Relaxed structures: Imma SiB3(110) on Ibam SiS2(010)

2 cells of SiB3(110) on 3 of SiS2(010), with [1-11] along [101]; the film is strained by +3.4% and −4.3% in the plane and +0.4% along its normal. The learned potential PET-MAD placed the film on the substrate, for up to three pairs of terminations. DFT then relaxed up to 6 Å on each side of the interface, with the rest of the substrate held and the rest of the film rigid, and the same atoms of each slab alone.

The interface (168 B, 48 S and 80 Si atoms), relaxed in r2SCAN+rVV10:
296
Lattice="5.5245 5.5796 0 -11.0491 5.5796 0 0 0 56" pbc="T T F"
S -2.764 1.646 6.89
S -5.527 3.941 6.893
S -0.003 3.941 6.893
S -8.289 7.226 6.89
S -2.764 7.226 6.89
S -5.527 9.521 6.893
Si -4.146 2.792 8.043
Si -1.384 2.793 8.043
Si 1.379 2.792 8.043
Si -6.908 8.373 8.043
Si -4.146 8.371 8.043
Si -1.384 8.373 8.043
S -0.002 1.631 9.18
S -2.765 3.947 9.185
S 2.759 3.947 9.185
S -5.527 7.211 9.18
S -0.002 7.211 9.18
S -2.765 9.527 9.185
S -5.524 4.412 11.753
S 0 4.412 11.753
S -8.287 6.747 11.753
S -2.762 6.747 11.753
S 2.762 6.747 11.753
S -5.525 9.992 11.753
Si -9.668 5.58 12.882
Si -6.906 5.58 12.882
Si -4.143 5.58 12.882
Si -1.381 5.58 12.882
Si 1.381 5.58 12.882
Si 4.143 5.58 12.882
S 0 1.167 14.01
S -8.287 4.412 14.01
S -2.762 4.412 14.01
S 2.762 4.412 14.01
S -5.525 6.747 14.01
S 0 6.747 14.01
S -2.762 1.622 16.5
S -5.524 3.957 16.5
S 0 3.957 16.5
S -8.287 7.202 16.5
S -2.762 7.202 16.5
S -5.525 9.537 16.5
Si -4.143 2.79 17.629
Si -1.381 2.79 17.629
Si 1.381 2.79 17.629
Si -6.906 8.369 17.629
Si -4.143 8.369 17.629
Si -1.381 8.369 17.629
S 0 1.623 18.757
S -2.762 3.957 18.757
S 2.762 3.957 18.757
S -5.524 7.202 18.757
S 0 7.202 18.757
S -2.762 9.537 18.757
S -5.443 10.256 21.111
S -0.582 4.031 21.341
S -8.405 6.995 21.413
S 2.151 5.75 21.747
S -3.19 6.455 21.709
Si -10.004 5.973 22.403
Si 3.877 4.707 22.646
Si -1.996 4.954 22.594
Si 0.797 4.615 22.877
S -5.915 4.85 22.919
Si -7.217 6.481 23.124
S -0.759 1.121 23.352
S -3.184 3.491 23.546
Si -4.339 6.194 23.531
S -5.726 7.978 23.63
S -0.597 6.062 23.878
S 1.673 3.315 24.267
S -8.79 5.436 24.252
B -0.426 1.018 25.206
B -3.346 6.469 25.261
B -1.577 6.301 25.541
B 0.632 2.386 25.574
B -9.796 6.315 25.601
Si -2.756 3.328 25.729
B -2.335 7.807 25.696
Si -5.607 8.823 25.848
B -1.06 2.3 26.215
B -5.494 10.79 26.186
B -2.713 5.198 26.293
B -3.92 7.797 26.314
Si 2.099 5.797 26.725
B 4.119 6.156 26.673
B -1.007 7.51 26.744
B 1.778 1.886 26.827
Si -6.211 5.707 26.752
B -4.194 6.087 26.805
Si -4.508 2.3 26.904
Si -7.289 7.786 27.002
B -9.629 5.773 27.242
B -1.306 5.806 27.226
B 0.319 2.81 27.253
B -2.5 8.37 27.275
Si 0.354 4.7 27.639
Si -7.993 4.67 27.726
B 5.325 5.605 27.921
B -0.978 1.82 27.955
B -2.908 5.633 27.967
B -3.746 7.36 28.04
B 0.786 1.474 28.308
B -1.94 7.069 28.327
B -3.926 2.844 28.755
B -6.694 8.405 28.788
B -5.798 9.906 29.043
B -2.137 2.608 29.059
B -2.998 4.326 29.063
B -4.908 8.174 29.09
Si -6.16 5.286 29.225
Si 2.107 5.285 29.221
B -4.611 4.116 29.769
B 3.656 4.107 29.77
B 2.172 7.162 29.84
B -6.124 7.156 29.862
Si -9.286 7.005 30.134
Si -0.976 7.01 30.141
B -4.818 2.477 30.286
B -1.771 3.869 30.282
B -7.597 8.05 30.302
B -4.553 9.451 30.278
Si -8.361 4.875 30.405
Si -0.054 4.874 30.409
B -6.027 10.342 30.745
B -2.01 2.241 30.82
B -3.252 4.763 30.755
B -4.772 7.82 30.82
Si -0.476 1.072 31.374
Si -3.239 6.652 31.374
B -3.612 2.002 31.516
B -4.484 3.733 31.502
B -6.374 7.582 31.516
B -7.246 9.312 31.502
B -2.72 3.475 31.843
B -5.483 9.055 31.843
B -7.42 4.84 32.22
B 0.867 4.84 32.22
B -5.657 4.535 32.54
B 2.63 4.535 32.54
B -6.444 6.282 32.577
B 1.842 6.282 32.577
Si 1.436 1.676 32.691
Si -1.327 7.255 32.691
B -6.932 3.538 33.27
B 1.355 3.538 33.27
B -8.047 6.093 33.295
B 0.24 6.093 33.295
Si -2.093 4.095 33.658
Si -4.855 9.674 33.658
B -8.364 4.433 33.777
B -0.077 4.433 33.777
B -5.233 5.777 33.785
B 3.054 5.777 33.785
Si -0.461 0.542 33.903
Si -3.223 6.122 33.903
B -5.553 4.116 34.264
B 2.734 4.116 34.264
B -6.667 6.674 34.291
B 1.62 6.674 34.291
Si -3.984 2.958 34.87
Si -6.746 8.538 34.87
B -7.152 3.93 34.984
B 1.134 3.931 34.984
B -7.938 5.675 35.021
B 0.348 5.675 35.021
B -6.177 5.37 35.338
B 2.11 5.37 35.338
B 0.169 1.157 35.718
B -2.594 6.737 35.718
B 1.061 2.631 36.046
B -1.701 8.211 36.046
B -9.114 6.478 36.061
B -0.827 6.478 36.061
Si -2.073 3.559 36.189
Si -4.836 9.138 36.189
B -0.542 2.39 36.741
B -3.304 7.97 36.741
B -10.347 5.448 36.793
B -2.06 5.448 36.793
Si -5.217 5.322 37.138
Si 3.069 5.322 37.138
B -0.753 0.759 37.251
B -3.515 6.339 37.251
B -8.803 7.737 37.29
B -0.516 7.737 37.29
Si -4.343 3.181 37.398
Si -7.105 8.761 37.398
B 0.789 3.049 37.744
B -1.973 8.629 37.744
B -9.016 6.106 37.796
B -0.729 6.106 37.796
Si -7.482 4.938 38.35
Si 0.805 4.938 38.35
B -0.44 2.019 38.478
B -10.617 5.868 38.492
B -2.331 5.868 38.492
B -3.202 7.598 38.478
B 1.323 1.761 38.82
B -1.439 7.34 38.82
B -3.376 3.126 39.197
B -6.138 8.705 39.197
B -1.613 2.821 39.516
B -4.376 8.401 39.516
B -2.401 4.568 39.553
B -5.163 10.147 39.553
Si -5.57 5.541 39.668
Si 2.717 5.541 39.668
B -2.889 1.824 40.246
B -5.651 7.404 40.246
B -4.003 4.379 40.271
B 4.283 4.379 40.271
Si 1.951 2.38 40.635
Si -0.811 7.96 40.635
B -4.321 2.718 40.753
B -1.19 4.062 40.761
B -7.083 8.298 40.753
B -3.952 9.642 40.761
Si -7.467 4.408 40.88
Si 0.82 4.408 40.88
B -1.509 2.402 41.24
B -4.272 7.982 41.24
B -2.623 4.96 41.268
B -5.386 10.539 41.268
Si 0.06 1.244 41.846
Si -2.703 6.824 41.846
B -3.109 2.216 41.961
B -3.895 3.961 41.998
B -5.871 7.796 41.961
B -6.657 9.54 41.998
B -2.134 3.656 42.314
B -4.896 9.235 42.314
B -6.837 5.023 42.695
B 1.45 5.023 42.695
B -5.07 4.764 43.037
B 3.217 4.764 43.037
B -5.944 6.497 43.022
B 2.342 6.497 43.022
Si -9.079 7.424 43.165
Si -0.792 7.424 43.165
B -7.547 6.256 43.717
B 0.74 6.256 43.717
B -6.303 3.734 43.77
B 1.984 3.734 43.77
Si -1.188 3.594 44.117
Si -3.95 9.173 44.117
B -7.764 4.62 44.234
B 0.522 4.62 44.234
B -4.742 6.023 44.253
B 3.545 6.023 44.253
Si -0.264 1.456 44.398
Si -3.026 7.035 44.398
B -6.21 6.91 44.692
B 2.077 6.91 44.692
B -4.947 4.388 44.76
B 3.34 4.388 44.76
Si -3.389 3.224 45.262
Si -6.151 8.803 45.262
B -7.43 5.884 45.448
B 0.856 5.884 45.448
B -6.552 4.148 45.469
B 1.734 4.148 45.469
B -5.655 5.645 45.769
B 2.632 5.645 45.769
B 0.69 1.391 46.241
B -2.073 6.97 46.241
B -8.576 6.679 46.529
B -0.289 6.679 46.529
B 1.662 2.861 46.578
B -1.1 8.441 46.578
Si -1.543 3.784 46.759
Si -4.305 9.363 46.759
B 0.033 2.67 47.304
B -9.827 5.637 47.266
B -1.54 5.637 47.266
B -2.729 8.25 47.304
Si -5.003 6.256 47.593
Si 3.284 6.256 47.593
Si -3.361 2.713 47.665
Si -6.124 8.292 47.665
B -0.265 0.95 47.766
B -3.027 6.529 47.766
B -8.108 7.953 47.779
B 0.179 7.953 47.779
B 1.459 3.289 48.314
B -8.39 6.202 48.271
B -0.103 6.202 48.271
B -1.303 8.868 48.314
Si -6.705 5.196 48.603
Si 1.582 5.196 48.603
B 0.379 2.092 48.89
B -10.02 6.192 48.883
B -1.733 6.192 48.883
B -2.383 7.672 48.89
B -9.074 7.49 49.143
B -0.787 7.49 49.143

The strained slab of Imma SiB3(110) alone (168 B and 56 Si atoms), relaxed in r2SCAN+rVV10:
224
Lattice="5.5245 5.5796 0 -11.0491 5.5796 0 0 0 38.4" pbc="T T F"
B -0.48 0.988 7.326
B -3.243 6.568 7.326
B 0.451 2.262 7.613
B -9.956 6.389 7.577
B -1.669 6.389 7.577
B -2.312 7.842 7.613
Si -2.849 3.28 8.05
Si -5.612 8.859 8.05
B -2.743 5.196 8.171
B -5.505 10.775 8.171
B -1.163 2.249 8.262
B -3.925 7.829 8.262
Si -6.229 5.666 8.627
Si 2.057 5.666 8.627
B 1.725 1.926 8.741
B -4.233 6.088 8.713
B 4.054 6.088 8.713
B -1.037 7.505 8.741
Si -7.342 7.713 8.868
Si 0.944 7.713 8.868
B -9.603 5.783 9.169
B -1.316 5.783 9.169
B 0.255 2.81 9.252
B -2.507 8.39 9.252
Si -7.985 4.679 9.656
Si 0.301 4.679 9.656
B -2.944 5.608 9.906
B 5.343 5.608 9.906
B -0.969 1.742 9.974
B -3.731 7.322 9.974
B 0.782 1.466 10.261
B -1.98 7.046 10.261
B -3.889 2.799 10.682
B -6.652 8.378 10.682
B -2.127 2.56 11.024
B -3.003 4.296 10.991
B -4.889 8.139 11.024
B -5.765 9.876 10.991
Si -6.165 5.247 11.138
Si 2.122 5.248 11.138
B -4.614 4.069 11.683
B 3.673 4.069 11.683
B -6.112 7.114 11.773
B 2.175 7.114 11.773
Si -9.27 6.962 12.065
Si -0.983 6.962 12.065
B -1.776 3.832 12.223
B -7.588 8.011 12.211
B 0.699 8.011 12.211
B -4.538 9.411 12.223
Si -8.344 4.833 12.339
Si -0.058 4.833 12.339
B -2.012 2.199 12.748
B -3.259 4.721 12.683
B -4.774 7.778 12.748
B -6.021 10.3 12.683
Si -0.478 1.03 13.302
Si -3.241 6.61 13.302
B -3.614 1.961 13.444
B -4.486 3.691 13.43
B -6.376 7.54 13.444
B -7.248 9.271 13.43
B -2.722 3.433 13.772
B -5.485 9.013 13.772
B -7.422 4.798 14.149
B 0.865 4.798 14.149
B -5.659 4.494 14.468
B 2.628 4.494 14.468
B -6.447 6.24 14.505
B 1.84 6.24 14.505
Si 1.434 1.634 14.62
Si -1.328 7.213 14.62
B 1.353 3.497 15.198
B -8.049 6.051 15.223
B 0.238 6.051 15.223
B -1.41 9.076 15.198
Si -2.095 4.053 15.586
Si -4.857 9.632 15.586
B -8.366 4.391 15.705
B -0.079 4.391 15.705
B -5.235 5.735 15.713
B 3.052 5.735 15.713
Si -0.463 0.5 15.832
Si -3.225 6.08 15.832
B -5.555 4.074 16.192
B 2.732 4.074 16.192
B -6.669 6.632 16.22
B 1.618 6.632 16.22
Si -3.986 2.917 16.798
Si -6.748 8.496 16.798
B -7.155 3.889 16.912
B 1.132 3.889 16.912
B -7.94 5.633 16.95
B 0.346 5.633 16.95
B -6.179 5.328 17.266
B 2.108 5.328 17.266
B 0.167 1.115 17.647
B -2.596 6.695 17.647
B 1.059 2.59 17.974
B -9.116 6.437 17.989
B -0.829 6.437 17.989
B -1.703 8.169 17.974
Si -2.075 3.517 18.117
Si -4.838 9.097 18.117
B -0.544 2.349 18.669
B -10.349 5.406 18.721
B -2.062 5.406 18.721
B -3.306 7.928 18.669
Si -5.219 5.28 19.066
Si 3.067 5.28 19.066
B -0.755 0.718 19.179
B -3.517 6.297 19.179
B -8.805 7.696 19.218
B -0.518 7.696 19.218
Si -4.345 3.14 19.326
Si -7.107 8.719 19.326
B 0.787 3.007 19.672
B -9.018 6.064 19.724
B -0.731 6.064 19.724
B -1.975 8.587 19.672
Si -7.484 4.896 20.278
Si 0.803 4.896 20.278
B -0.442 1.977 20.406
B -10.62 5.826 20.421
B -2.333 5.826 20.421
B -3.204 7.556 20.406
B 1.321 1.719 20.748
B -1.441 7.299 20.748
B -3.378 3.084 21.125
B -6.14 8.663 21.125
B -1.615 2.779 21.445
B -4.378 8.359 21.445
B -2.403 4.526 21.481
B -5.165 10.105 21.481
Si -5.572 5.499 21.596
Si 2.715 5.499 21.596
B -2.891 1.782 22.174
B -4.005 4.337 22.2
B 4.281 4.337 22.2
B -5.653 7.362 22.174
Si 1.949 2.338 22.563
Si -0.813 7.918 22.563
B -4.323 2.676 22.681
B -1.192 4.021 22.69
B -7.085 8.256 22.681
B -3.954 9.6 22.69
Si -7.469 4.366 22.808
Si 0.818 4.366 22.808
B -1.511 2.36 23.168
B -2.625 4.918 23.196
B -4.274 7.94 23.168
B -5.388 10.497 23.196
Si 0.058 1.202 23.775
Si -2.705 6.782 23.775
B -3.111 2.175 23.889
B -3.897 3.919 23.926
B -5.873 7.754 23.889
B -6.659 9.498 23.926
B -2.135 3.614 24.242
B -4.898 9.193 24.242
B -6.839 4.981 24.623
B 1.448 4.981 24.623
B -5.072 4.722 24.965
B 3.215 4.722 24.965
B -5.947 6.455 24.951
B 2.34 6.455 24.951
Si -9.081 7.382 25.093
Si -0.794 7.382 25.093
B -7.549 6.214 25.645
B 0.738 6.214 25.645
B -6.305 3.692 25.698
B 1.982 3.692 25.698
Si -1.19 3.552 26.046
Si -3.952 9.132 26.046
B -7.767 4.579 26.162
B 0.52 4.579 26.162
B -4.744 5.982 26.182
B 3.543 5.982 26.182
Si -0.266 1.414 26.326
Si -3.028 6.994 26.326
B -6.212 6.868 26.62
B 2.075 6.868 26.62
B -4.949 4.346 26.689
B 3.337 4.346 26.689
Si -3.391 3.182 27.19
Si -6.153 8.761 27.19
B -6.554 4.106 27.398
B 1.732 4.106 27.398
B -7.432 5.842 27.376
B 0.854 5.842 27.376
B -5.657 5.603 27.697
B 2.63 5.603 27.697
B 0.688 1.349 28.169
B -2.075 6.929 28.169
B 1.66 2.82 28.506
B -8.578 6.638 28.457
B -0.291 6.638 28.457
B -1.102 8.399 28.506
Si -1.545 3.742 28.687
Si -4.307 9.321 28.687
B 0.031 2.628 29.233
B -9.829 5.595 29.194
B -1.542 5.595 29.194
B -2.731 8.208 29.233
Si -5.005 6.214 29.521
Si 3.282 6.214 29.521
Si -3.363 2.671 29.593
Si -6.126 8.251 29.593
B -0.267 0.908 29.694
B -3.029 6.488 29.694
B -8.11 7.911 29.707
B 0.177 7.911 29.707
B 1.457 3.247 30.242
B -8.392 6.16 30.199
B -0.105 6.16 30.199
B -1.305 8.827 30.242
Si -6.707 5.154 30.531
Si 1.58 5.154 30.531
B 0.377 2.05 30.819
B -10.022 6.15 30.812
B -1.735 6.15 30.812
B -2.385 7.63 30.819
B -9.076 7.448 31.071
B -0.789 7.448 31.071
